Relaxed crystal structures

LuCu2O4 (I41/a), relaxed in r2SCAN+U:
{"group": "I4_1/a", "origin": 2, "cell": {"a": 5.577, "c": 9.494}, "sites": [["Lu", "4a", 0, 0.25, 0.125], ["Cu", "8d", 0, 0, 0.5], ["O", "16f", 0.1484, 0.0465, 0.3218]]}

Cu6Mn9O20 (P-1), relaxed in r2SCAN+U:
{"group": "P-1", "cell": {"a": 10.362, "b": 10.188, "c": 8.241, "alpha": 65.97, "beta": 66.42, "gamma": 81.71}, "sites": [["Cu", "1a", 0, 0, 0], ["Cu", "1c", 0, 0.5, 0], ["Cu", "2i", 0.4572, 0.1496, 0.0754], ["Cu", "2i", 0.0516, 0.3539, 0.6754], ["Cu", "2i", 0.6569, 0.5396, 0.2756], ["Cu", "2i", 0.2423, 0.757, 0.8741], ["Cu", "2i", 0.8537, 0.951, 0.46], ["Mn", "1e", 0.5, 0.5, 0], ["Mn", "1f", 0.5, 0, 0.5], ["Mn", "2i", 0.6044, 0.1981, 0.5987], ["Mn", "2i", 0.1977, 0.4016, 0.2067], ["Mn", "2i", 0.0894, 0.7104, 0.5928], ["Mn", "2i", 0.7025, 0.8862, 0.203], ["Mn", "2i", 0.6007, 0.6957, 0.6001], ["Mn", "2i", 0.1948, 0.911, 0.197], ["Mn", "2i", 0.1049, 0.2075, 0.0958], ["Mn", "2i", 0.708, 0.394, 0.7008], ["O", "2i", 0.2838, 0.1041, 0.0464], ["O", "2i", 0.9001, 0.27, 0.6537], ["O", "2i", 0.491, 0.4879, 0.2437], ["O", "2i", 0.0759, 0.7031, 0.838], ["O", "2i", 0.6955, 0.8801, 0.4399], ["O", "2i", 0.1999, 0.9301, 0.9509], ["O", "2i", 0.8117, 0.1065, 0.559], ["O", "2i", 0.3872, 0.3171, 0.1631], ["O", "2i", 0.9881, 0.5332, 0.7163], ["O", "2i", 0.6006, 0.705, 0.3636], ["O", "2i", 0.1251, 0.2094, 0.8591], ["O", "2i", 0.723, 0.3734, 0.4674], ["O", "2i", 0.2872, 0.5867, 0.0804], ["O", "2i", 0.9006, 0.7844, 0.6676], ["O", "2i", 0.5141, 0.9754, 0.2674], ["O", "2i", 0.0249, 0.0174, 0.2176], ["O", "2i", 0.6297, 0.1942, 0.8267], ["O", "2i", 0.2237, 0.4042, 0.4263], ["O", "2i", 0.8155, 0.6016, 0.0147], ["O", "2i", 0.4241, 0.8021, 0.6275]]}
